Relaxed structures from a DFT study of Sc on Ru's site at the I1 stacking fault on (0001) in Ru (P63/mmc)

They can include metastable forms and reference structures, such as a clean host or a free molecule. Learned potentials proposed many of the starting structures, and made any amorphous part.

A guest at one site (Ru131Sc), relaxed in r2SCAN:
132
Lattice="8.1128 -4.6839 0 0 9.3679 0 -1.3521 0.7807 23.4827" pbc="T T T"
Ru 6.768 -3.907 2.102
Ru 2.71 -1.565 2.1
Ru 5.416 -1.566 2.1
Ru 1.358 0.777 2.118
Ru 4.062 0.777 2.1
Ru 6.768 0.777 2.105
Ru 0.007 3.118 2.102
Ru 2.712 3.118 2.099
Ru 5.414 3.119 2.103
Ru 1.358 5.462 2.103
Ru 4.064 5.46 2.105
Ru 0.007 7.802 2.099
Ru 4.063 -2.346 4.237
Ru 6.765 -2.345 4.245
Ru 2.712 -0.004 4.237
Ru 5.415 -0.004 4.237
Ru 1.358 2.34 4.24
Ru 4.063 2.339 4.247
Ru 6.765 2.337 4.237
Ru 0.005 4.683 4.236
Ru 2.711 4.683 4.237
Ru 5.412 4.68 4.236
Ru 1.358 7.022 4.247
Ru 0.005 9.364 4.24
Ru 6.762 -3.901 6.358
Ru 5.418 -1.567 6.376
Ru 1.359 0.777 6.38
Ru 4.068 0.782 6.359
Ru 6.767 0.777 6.374
Ru -0.001 3.121 6.358
Ru 2.717 3.121 6.358
Ru 5.411 3.117 6.376
Ru 1.358 5.466 6.376
Ru 4.063 5.461 6.374
Ru 0.008 7.796 6.358
Ru 2.709 7.796 6.359
Ru 2.729 -0.014 8.44
Ru 1.356 2.364 8.442
Ru -0.017 9.353 8.442
Ru 6.779 -2.352 8.495
Ru 4.061 -2.342 8.476
Ru 5.411 -0.004 8.476
Ru 4.046 2.333 8.494
Ru 6.765 2.341 8.475
Ru 0.007 4.68 8.474
Ru 2.707 4.681 8.475
Ru 5.415 4.68 8.474
Ru 1.355 7.04 8.494
Ru 5.409 -1.561 10.656
Sc 1.352 0.781 10.656
Ru 4.138 0.782 10.659
Ru 6.759 0.778 10.656
Ru 5.409 3.123 10.656
Ru -0.039 3.194 10.654
Ru 2.747 3.197 10.656
Ru 1.352 5.465 10.656
Ru 4.058 5.468 10.656
Ru 6.679 5.463 10.654
Ru -0.043 7.732 10.656
Ru 2.744 7.735 10.659
Ru 5.407 -3.119 12.837
Ru 4.038 -0.77 12.818
Ru 6.757 -0.781 12.837
Ru 5.402 1.565 12.839
Ru 1.349 3.89 12.818
Ru 4.052 3.904 12.838
Ru 6.771 3.913 12.818
Ru -0.003 6.249 12.838
Ru 2.697 6.249 12.839
Ru -0.024 1.575 12.873
Ru 2.722 1.576 12.871
Ru 1.348 8.565 12.871
Ru 5.399 -1.556 14.937
Ru 1.346 0.784 14.933
Ru 6.754 0.784 14.939
Ru 5.407 3.128 14.936
Ru 1.346 5.464 14.936
Ru 4.05 5.468 14.939
Ru 2.705 -1.559 14.955
Ru 4.055 0.779 14.955
Ru -0.005 3.133 14.954
Ru 2.697 3.133 14.955
Ru 6.749 5.464 14.954
Ru -0.013 7.808 14.955
Ru 5.402 -3.119 17.076
Ru 4.052 -0.778 17.068
Ru 6.754 -0.776 17.076
Ru -0.008 1.566 17.076
Ru 2.699 1.565 17.073
Ru 5.405 1.565 17.076
Ru 1.346 3.907 17.066
Ru 4.052 3.909 17.076
Ru 6.754 3.906 17.066
Ru -0.007 6.247 17.076
Ru 2.699 6.246 17.076
Ru 1.346 8.59 17.073
Ru 6.755 -3.9 19.212
Ru 2.697 -1.557 19.211
Ru 5.401 -1.557 19.213
Ru 1.346 0.784 19.195
Ru 4.049 0.785 19.211
Ru 6.754 0.785 19.207
Ru -0.006 3.126 19.212
Ru 2.697 3.127 19.214
Ru 5.403 3.126 19.21
Ru 1.346 5.467 19.21
Ru 4.049 5.469 19.207
Ru -0.008 7.811 19.214
Ru 5.407 -3.122 21.334
Ru 1.35 -0.778 21.338
Ru 4.054 -0.779 21.334
Ru 6.759 -0.78 21.334
Ru -0.001 1.562 21.339
Ru 2.701 1.562 21.338
Ru 5.406 1.562 21.337
Ru 1.351 3.904 21.333
Ru 4.054 3.904 21.335
Ru 6.76 3.904 21.333
Ru -0.002 6.247 21.335
Ru 2.703 6.247 21.337
Ru 2.706 -1.562 23.461
Ru 5.411 -1.562 23.461
Ru -1.349 0.78 23.458
Ru 1.353 0.78 23.456
Ru 4.058 0.78 23.461
Ru 0.002 3.12 23.458
Ru 2.705 3.122 23.462
Ru 5.411 3.122 23.461
Ru -1.35 5.463 23.458
Ru 1.354 5.463 23.461
Ru 4.059 5.464 23.458
Ru 0.001 7.806 23.462

A guest at one site (Ru131Sc), relaxed in r2SCAN:
132
Lattice="8.1128 -4.6839 0 0 9.3679 0 -1.3521 0.7807 23.4827" pbc="T T T"
Ru 6.77 -3.908 2.109
Ru 2.712 -1.566 2.096
Ru 5.414 -1.565 2.097
Ru 1.359 0.775 2.104
Ru 4.062 0.777 2.108
Ru 6.767 0.777 2.097
Ru 0.006 3.119 2.104
Ru 2.713 3.12 2.104
Ru 5.417 3.119 2.096
Ru 1.361 5.459 2.109
Ru 4.064 5.462 2.096
Ru 0.006 7.802 2.096
Ru 6.759 -2.352 4.224
Ru 4.062 -2.346 4.236
Ru 2.721 -0.008 4.226
Ru 5.411 -0.002 4.244
Ru 4.071 2.332 4.226
Ru 6.767 2.339 4.236
Ru 0.008 4.691 4.224
Ru 2.709 4.691 4.224
Ru 5.417 4.682 4.244
Ru 1.358 7.02 4.244
Ru -0.004 9.361 4.224
Ru 1.36 2.338 4.258
Ru 1.357 0.758 6.331
Ru -0.008 3.127 6.327
Ru 2.726 3.13 6.331
Ru 6.78 -3.9 6.38
Ru 5.41 -1.563 6.367
Ru 4.05 0.784 6.379
Ru 6.763 0.78 6.367
Ru 5.418 3.121 6.368
Ru 1.358 5.446 6.38
Ru 4.066 5.464 6.367
Ru 0.005 7.798 6.367
Ru 2.71 7.799 6.368
Ru 6.725 -2.35 8.484
Ru 4.061 -2.344 8.487
Ru 2.733 -0.034 8.485
Ru 5.413 -0.003 8.479
Ru 4.1 2.334 8.485
Ru 6.764 2.339 8.487
Ru -0.011 4.719 8.484
Ru 2.724 4.721 8.483
Ru 5.412 4.681 8.48
Ru 1.357 7.024 8.48
Ru -0.022 9.332 8.483
Sc 1.355 2.34 8.558
Ru 6.785 -3.893 10.642
Ru 4.037 0.792 10.645
Ru 1.356 5.438 10.642
Ru 5.424 -1.54 10.666
Ru 1.347 0.696 10.734
Ru 6.75 0.757 10.666
Ru 5.392 3.141 10.667
Ru -0.067 3.162 10.738
Ru 2.775 3.169 10.734
Ru 4.063 5.443 10.665
Ru 0.022 7.812 10.665
Ru 2.68 7.812 10.667
Ru 5.406 -3.122 12.835
Ru 4.052 -0.776 12.834
Ru 6.749 -0.774 12.837
Ru -0.008 1.56 12.835
Ru 2.704 1.562 12.834
Ru 5.402 1.563 12.834
Ru 1.35 3.911 12.835
Ru 4.06 3.91 12.839
Ru 6.757 3.908 12.835
Ru -0.002 6.247 12.835
Ru 2.698 6.246 12.835
Ru 1.348 8.581 12.839
Ru 6.758 -3.898 14.933
Ru 5.401 -1.559 14.936
Ru 1.347 0.787 14.948
Ru 4.047 0.786 14.934
Ru 6.755 0.786 14.936
Ru -0.006 3.126 14.949
Ru 2.696 3.124 14.948
Ru 5.405 3.126 14.94
Ru 1.346 5.464 14.933
Ru 4.052 5.471 14.939
Ru -0.008 7.807 14.939
Ru 2.699 7.808 14.94
Ru 5.403 -3.12 17.075
Ru 4.052 -0.776 17.072
Ru 6.754 -0.777 17.068
Ru -0.009 1.564 17.072
Ru 2.701 1.563 17.074
Ru 5.402 1.563 17.072
Ru 1.345 3.91 17.072
Ru 4.051 3.908 17.067
Ru 6.754 3.908 17.072
Ru -0.005 6.249 17.075
Ru 2.696 6.249 17.072
Ru 1.345 8.59 17.067
Ru 2.697 -1.557 19.207
Ru 5.402 -1.558 19.205
Ru 1.346 0.785 19.206
Ru 4.048 0.785 19.205
Ru 6.754 0.785 19.205
Ru -0.007 3.127 19.212
Ru 2.698 3.126 19.206
Ru 5.401 3.127 19.207
Ru 1.346 5.469 19.205
Ru 4.05 5.469 19.206
Ru 6.754 5.468 19.205
Ru -0.007 7.81 19.206
Ru 5.408 -3.122 21.334
Ru 1.35 -0.778 21.329
Ru 4.054 -0.779 21.332
Ru 6.76 -0.78 21.326
Ru -0.003 1.563 21.328
Ru 2.702 1.563 21.333
Ru 5.406 1.562 21.332
Ru 1.35 3.905 21.328
Ru 4.053 3.904 21.329
Ru 6.758 3.905 21.332
Ru -0.001 6.245 21.334
Ru 2.701 6.246 21.332
Ru 2.706 -1.563 23.457
Ru 5.413 -1.563 23.453
Ru -1.35 0.782 23.452
Ru 1.354 0.781 23.456
Ru 4.057 0.781 23.455
Ru 0.002 3.121 23.473
Ru 2.705 3.12 23.456
Ru 5.411 3.122 23.457
Ru -1.348 5.462 23.453
Ru 1.352 5.462 23.452
Ru 4.06 5.464 23.456
Ru 0.002 7.804 23.456

A guest at one site (Ru131Sc), relaxed in r2SCAN:
132
Lattice="8.1128 -4.6839 0 0 9.3679 0 -1.3521 0.7807 23.4827" pbc="T T T"
Ru 6.757 -3.901 2.089
Ru 5.417 -1.566 2.101
Ru 1.359 0.776 2.12
Ru 4.073 0.784 2.089
Ru 6.768 0.776 2.096
Ru -0.004 3.124 2.089
Ru 2.723 3.124 2.086
Ru 5.414 3.118 2.101
Ru 1.359 5.463 2.101
Ru 4.064 5.46 2.096
Ru 0.008 7.79 2.086
Ru 2.71 7.79 2.089
Ru 6.775 -2.35 4.25
Ru 4.066 -2.344 4.238
Ru 2.734 -0.017 4.186
Ru 5.415 -0.007 4.238
Ru 4.053 2.334 4.25
Ru 6.763 2.339 4.237
Ru 1.36 2.366 4.186
Ru 0.009 4.684 4.237
Ru 2.708 4.684 4.237
Ru 5.413 4.677 4.237
Ru 1.357 7.033 4.25
Ru -0.017 9.349 4.186
Ru 5.413 -1.564 6.38
Sc 1.358 0.777 6.383
Ru 4.1 0.783 6.382
Ru 6.767 0.777 6.382
Ru -0.017 3.148 6.38
Ru 2.735 3.149 6.379
Ru 5.417 3.12 6.379
Ru 1.358 5.458 6.379
Ru 4.062 5.461 6.382
Ru 6.73 5.466 6.38
Ru -0.008 7.767 6.379
Ru 2.724 7.768 6.382
Ru 4.067 -2.343 8.496
Ru 6.773 -2.349 8.484
Ru 2.727 -0.013 8.545
Ru 5.415 -0.008 8.496
Ru 4.052 2.336 8.483
Ru 6.76 2.34 8.496
Ru 1.358 2.365 8.544
Ru 0.008 4.686 8.496
Ru 2.706 4.686 8.496
Ru 5.411 4.676 8.496
Ru 1.355 7.033 8.483
Ru -0.017 9.351 8.544
Ru 1.35 0.782 10.625
Ru 5.406 -1.56 10.661
Ru 4.068 0.778 10.68
Ru 6.76 0.782 10.669
Ru -0.002 3.134 10.68
Ru 2.707 3.137 10.681
Ru 5.411 3.124 10.659
Ru 1.352 5.462 10.659
Ru 4.055 5.464 10.669
Ru 6.75 5.461 10.68
Ru -0.011 7.797 10.681
Ru 2.713 7.798 10.68
Ru 5.405 -3.121 12.833
Ru 1.348 -0.776 12.838
Ru 4.053 -0.778 12.834
Ru 6.757 -0.778 12.833
Ru -0.003 1.563 12.839
Ru 2.698 1.562 12.838
Ru 5.404 1.565 12.834
Ru 1.349 3.905 12.834
Ru 4.053 3.905 12.834
Ru 6.758 3.905 12.834
Ru -0.003 6.247 12.834
Ru 2.699 6.248 12.834
Ru 6.756 -3.898 14.941
Ru 5.404 -1.559 14.937
Ru 1.345 0.785 14.934
Ru 4.05 0.785 14.941
Ru 6.754 0.784 14.938
Ru -0.007 3.124 14.941
Ru 2.699 3.125 14.942
Ru 5.403 3.126 14.936
Ru 1.346 5.468 14.936
Ru 4.05 5.469 14.938
Ru -0.005 7.81 14.942
Ru 2.697 7.81 14.941
Ru 5.402 -3.119 17.068
Ru 1.346 -0.776 17.069
Ru 4.051 -0.777 17.066
Ru 6.755 -0.777 17.068
Ru -0.004 1.564 17.074
Ru 2.697 1.564 17.069
Ru 5.403 1.564 17.068
Ru 1.346 3.907 17.065
Ru 4.05 3.907 17.068
Ru 6.754 3.906 17.065
Ru -0.007 6.249 17.068
Ru 2.7 6.248 17.068
Ru 6.756 -3.898 19.202
Ru 2.696 -1.557 19.203
Ru 5.401 -1.557 19.202
Ru 1.345 0.785 19.198
Ru 4.049 0.785 19.203
Ru 6.754 0.785 19.203
Ru -0.007 3.124 19.202
Ru 2.698 3.126 19.205
Ru 5.402 3.127 19.201
Ru 1.345 5.469 19.201
Ru 4.049 5.468 19.203
Ru -0.006 7.81 19.205
Ru 5.407 -3.122 21.326
Ru 1.349 -0.778 21.327
Ru 4.055 -0.78 21.327
Ru 6.759 -0.78 21.326
Ru -0.001 1.562 21.341
Ru 2.701 1.563 21.327
Ru 5.407 1.562 21.329
Ru 1.35 3.903 21.325
Ru 4.053 3.905 21.328
Ru 6.76 3.905 21.325
Ru -0.003 6.247 21.328
Ru 2.703 6.246 21.329
Ru 2.707 -1.563 23.452
Ru 5.412 -1.563 23.458
Ru -1.351 0.78 23.457
Ru 1.354 0.78 23.456
Ru 4.06 0.779 23.452
Ru 0.002 3.122 23.457
Ru 2.706 3.12 23.459
Ru 5.409 3.12 23.45
Ru -1.351 5.465 23.451
Ru 1.355 5.465 23.45
Ru 4.057 5.463 23.451
Ru 0.003 7.806 23.459

A guest at one site (Ru131Sc), relaxed in r2SCAN:
132
Lattice="8.1128 -4.6839 0 0 9.3679 0 -1.3521 0.7807 23.4827" pbc="T T T"
Ru 5.415 -1.565 2.107
Sc 1.358 0.777 2.115
Ru 4.105 0.782 2.108
Ru 6.768 0.776 2.108
Ru 5.418 3.119 2.106
Ru -0.018 3.151 2.107
Ru 2.739 3.152 2.108
Ru 1.36 5.458 2.106
Ru 4.064 5.461 2.108
Ru 6.727 5.466 2.107
Ru -0.008 7.762 2.108
Ru 2.727 7.764 2.108
Ru 6.776 -2.351 4.243
Ru 4.052 2.333 4.243
Ru 1.357 7.034 4.243
Ru 4.066 -2.345 4.259
Ru 2.735 -0.018 4.309
Ru 5.416 -0.007 4.259
Ru 6.764 2.339 4.259
Ru 1.361 2.366 4.306
Ru 0.01 4.682 4.259
Ru 2.708 4.683 4.259
Ru 5.415 4.676 4.259
Ru -0.016 9.348 4.306
Ru 6.759 -3.898 6.4
Ru 5.418 -1.567 6.385
Ru 1.358 0.777 6.375
Ru 4.072 0.786 6.401
Ru 6.768 0.777 6.392
Ru -0.005 3.121 6.4
Ru 2.722 3.121 6.403
Ru 5.412 3.118 6.384
Ru 1.358 5.464 6.384
Ru 4.064 5.46 6.392
Ru 0.01 7.793 6.403
Ru 2.707 7.791 6.401
Ru 4.062 -2.345 8.497
Ru 6.766 -2.345 8.492
Ru 2.709 -0.003 8.494
Ru 5.414 -0.004 8.497
Ru 1.356 2.342 8.494
Ru 4.061 2.34 8.49
Ru 6.764 2.338 8.497
Ru 0.005 4.683 8.497
Ru 2.709 4.683 8.497
Ru 5.412 4.681 8.497
Ru 1.356 7.023 8.49
Ru 0.002 9.365 8.494
Ru 1.356 0.778 10.642
Ru 2.704 -1.558 10.666
Ru 5.41 -1.562 10.666
Ru 4.053 0.78 10.666
Ru 6.763 0.78 10.659
Ru 0.001 3.126 10.667
Ru 2.703 3.122 10.67
Ru 5.409 3.126 10.662
Ru 1.35 5.462 10.662
Ru 4.058 5.463 10.659
Ru 6.758 5.461 10.667
Ru 0 7.808 10.67
Ru 5.405 -3.121 12.828
Ru 1.347 -0.777 12.829
Ru 4.053 -0.779 12.827
Ru 6.757 -0.778 12.828
Ru -0.002 1.563 12.833
Ru 2.699 1.565 12.829
Ru 5.404 1.563 12.829
Ru 1.349 3.906 12.827
Ru 4.051 3.905 12.828
Ru 6.757 3.904 12.827
Ru -0.005 6.249 12.828
Ru 2.7 6.249 12.829
Ru 6.757 -3.898 14.929
Ru 2.697 -1.558 14.931
Ru 5.403 -1.558 14.932
Ru 1.344 0.785 14.927
Ru 4.05 0.785 14.931
Ru 6.754 0.784 14.931
Ru -0.007 3.124 14.929
Ru 2.697 3.125 14.933
Ru 5.402 3.126 14.93
Ru 1.346 5.468 14.93
Ru 4.05 5.469 14.931
Ru -0.006 7.811 14.933
Ru 5.403 -3.118 17.058
Ru 1.344 -0.776 17.058
Ru 4.051 -0.777 17.058
Ru 6.754 -0.778 17.058
Ru -0.005 1.564 17.078
Ru 2.696 1.566 17.058
Ru 5.402 1.564 17.062
Ru 1.346 3.906 17.056
Ru 4.049 3.907 17.059
Ru 6.755 3.908 17.056
Ru 2.698 6.249 17.062
Ru -0.007 6.25 17.059
Ru 5.401 -1.557 19.202
Ru 1.346 0.784 19.198
Ru 4.051 0.785 19.193
Ru 6.753 0.787 19.193
Ru -0.007 3.128 19.199
Ru 2.697 3.126 19.203
Ru 5.4 3.125 19.192
Ru 1.346 5.47 19.192
Ru 4.047 5.468 19.193
Ru 6.753 5.468 19.199
Ru -0.006 7.811 19.203
Ru 2.698 7.809 19.193
Ru 5.398 -3.115 21.312
Ru 4.055 -0.78 21.329
Ru 6.748 -0.775 21.312
Ru -0.003 1.563 21.34
Ru 2.711 1.571 21.312
Ru 5.406 1.562 21.323
Ru 1.361 3.908 21.311
Ru 4.052 3.904 21.328
Ru 6.761 3.893 21.311
Ru -0.003 6.249 21.328
Ru 2.702 6.247 21.323
Ru 1.347 8.577 21.312
Ru 2.709 -1.561 23.45
Ru 1.375 0.767 23.402
Ru 4.059 0.776 23.45
Ru 0.003 3.147 23.405
Ru 5.407 3.122 23.449
Ru 6.741 5.45 23.405
Ru -1.348 5.467 23.45
Ru 1.351 5.467 23.449
Ru 4.056 5.46 23.45
Ru 5.42 -1.568 23.464
Ru 2.696 3.116 23.465
Ru 0.002 7.818 23.465

A guest at one site (Ru131Sc), relaxed in r2SCAN:
132
Lattice="8.1128 -4.6839 0 0 9.3679 0 -1.3521 0.7807 23.4827" pbc="T T T"
Ru 2.703 -1.561 2.104
Ru 5.412 -1.567 2.119
Ru 4.064 0.781 2.119
Ru 6.771 0.774 2.12
Ru 0.007 3.108 2.104
Ru 2.715 3.117 2.12
Ru 5.424 3.124 2.104
Ru 1.356 5.458 2.119
Ru 4.063 5.465 2.119
Ru 6.744 -3.894 2.169
Ru 1.383 0.792 2.168
Ru 0.005 7.774 2.168
Ru 0.007 -0.004 4.236
Ru 4.061 -2.344 4.253
Ru 6.769 -2.334 4.268
Ru 2.72 -0.011 4.269
Ru 5.414 -0.003 4.258
Ru 4.065 2.339 4.253
Ru 6.755 2.334 4.27
Ru 1.356 2.351 4.27
Ru 0.006 4.678 4.253
Ru 2.71 4.681 4.258
Ru 5.406 4.673 4.268
Ru 1.37 7.017 4.269
Ru 6.766 -3.907 6.386
Ru 2.711 -1.565 6.385
Ru 5.414 -1.563 6.39
Ru 1.359 0.777 6.385
Ru 4.065 0.777 6.39
Ru 6.766 0.775 6.391
Ru 0.006 3.118 6.383
Ru 2.711 3.121 6.391
Ru 5.415 3.12 6.383
Ru 1.359 5.459 6.39
Ru 4.061 5.461 6.39
Ru 0.006 7.803 6.385
Ru 4.06 -2.344 8.494
Ru 6.767 -2.345 8.494
Ru 0.004 -0.002 8.479
Ru 2.708 -0.002 8.493
Ru 5.413 -0.003 8.492
Ru 1.355 2.34 8.494
Ru 4.062 2.34 8.493
Ru 6.764 2.34 8.494
Ru 0.005 4.68 8.493
Ru 2.709 4.682 8.492
Ru 5.414 4.681 8.494
Ru 1.356 7.024 8.493
Ru 6.761 -3.903 10.669
Ru 2.706 -1.562 10.657
Ru 5.407 -1.563 10.657
Ru 1.353 0.784 10.66
Ru 4.055 0.781 10.659
Ru 6.761 0.784 10.657
Ru 0.003 3.122 10.657
Ru 2.701 3.121 10.657
Ru 5.411 3.12 10.657
Ru 1.351 5.465 10.659
Ru 4.057 5.467 10.657
Ru -0.003 7.804 10.66
Ru 5.408 -3.122 12.822
Ru 1.348 -0.778 12.824
Ru 4.053 -0.778 12.825
Ru 6.757 -0.778 12.826
Ru -0.004 1.564 12.822
Ru 2.7 1.562 12.823
Ru 5.404 1.563 12.825
Ru 1.348 3.906 12.825
Ru 4.052 3.905 12.826
Ru 6.757 3.906 12.822
Ru -0.003 6.249 12.823
Ru 2.7 6.247 12.825
Ru 6.755 -3.9 14.941
Ru 2.697 -1.557 14.926
Ru 5.404 -1.559 14.924
Ru 1.345 0.783 14.926
Ru 4.051 0.784 14.928
Ru 6.755 0.783 14.927
Ru -0.008 3.125 14.925
Ru 2.699 3.126 14.927
Ru 5.403 3.128 14.925
Ru 1.346 5.468 14.928
Ru 4.052 5.468 14.924
Ru -0.006 7.812 14.926
Ru 5.401 -3.118 17.06
Ru 1.346 -0.777 17.062
Ru 4.05 -0.776 17.055
Ru 6.755 -0.779 17.063
Ru -0.004 1.565 17.061
Ru 2.699 1.565 17.054
Ru 5.402 1.563 17.054
Ru 1.347 3.908 17.054
Ru 4.052 3.907 17.063
Ru 6.755 3.905 17.061
Ru -0.006 6.248 17.054
Ru 2.697 6.248 17.055
Ru 6.754 -3.899 19.214
Ru 2.695 -1.556 19.2
Ru 5.403 -1.544 19.184
Ru 1.355 0.777 19.184
Ru 4.049 0.785 19.193
Ru 6.754 0.782 19.2
Ru -0.008 3.139 19.183
Ru 2.7 3.128 19.2
Ru 5.39 3.121 19.183
Ru 1.344 5.469 19.193
Ru 4.039 5.461 19.184
Ru 0.005 7.806 19.184
Ru 5.386 -3.109 21.275
Ru 1.34 -0.774 21.337
Ru 4.05 -0.779 21.322
Ru 6.759 -0.791 21.338
Ru 0.018 1.577 21.275
Ru 2.703 1.566 21.323
Ru 5.408 1.559 21.322
Ru 1.354 3.905 21.322
Ru 4.065 3.909 21.338
Ru 6.756 3.879 21.275
Ru -0.005 6.244 21.323
Ru 2.7 6.25 21.322
Ru 2.708 -1.563 23.461
Ru 5.395 -1.525 23.46
Sc -1.349 0.779 23.47
Ru 1.393 0.775 23.462
Ru 4.058 0.78 23.462
Ru 2.703 3.12 23.461
Ru 5.384 3.09 23.462
Ru 0.016 3.16 23.462
Ru -1.351 5.466 23.461
Ru 1.354 5.464 23.462
Ru 4.018 5.458 23.46
Ru 0.026 7.774 23.462
